Relaxed point defects in Sc2V3C4 (I4/m)

Each is one defect in a periodic cell, named by the atoms that it adds and removes. Nearby atoms may have rearranged, and its site needn't be the most stable one. Unless it was free, the lattice is the bulk crystal's, which may come from another functional.

One interstitial H atom (C16HSc8V12), relaxed in r2SCAN with the lattice free:
37
Lattice="-9.8316 9.8316 0 14.7474 -14.7474 4.2183 -9.8316 19.6632 0" pbc="T T T"
Sc 4.919 -4.911 1.848
V 3.901 -2.208 2.017
C -2.892 3.934 2.024
V -2.208 5.938 2.017
C -3.926 6.94 2.024
V -3.894 12.048 2.017
C -5.899 12.732 2.024
V -7.616 13.734 2.017
C -6.932 15.738 2.024
C 2.024 -0.982 2.185
V 2.707 1.022 2.193
C 0.99 2.024 2.185
V -1.014 2.708 2.193
C -0.983 7.816 2.185
V -2.7 8.818 2.193
C -2.017 10.822 2.185
V -8.81 16.964 2.193
Sc 0.004 0.004 2.362
V 12.051 -10.881 4.214
V 10.889 -7.611 4.214
C 8.901 -7.013 4.214
Sc 6.984 -5.881 4.214
H 4.919 -4.911 4.214
C 7.894 -3.861 4.214
Sc 5.889 -2.846 4.214
C 3.869 -1.937 4.214
C 7.021 -0.929 4.214
Sc 4.919 0.004 4.214
C 2.818 0.938 4.214
C 5.97 1.946 4.214
Sc 3.95 2.855 4.214
C 1.945 3.87 4.214
Sc 0.004 4.92 4.214
Sc 2.854 5.889 4.214
C 0.937 7.022 4.214
V -1.051 7.62 4.214
V -2.212 10.89 4.214
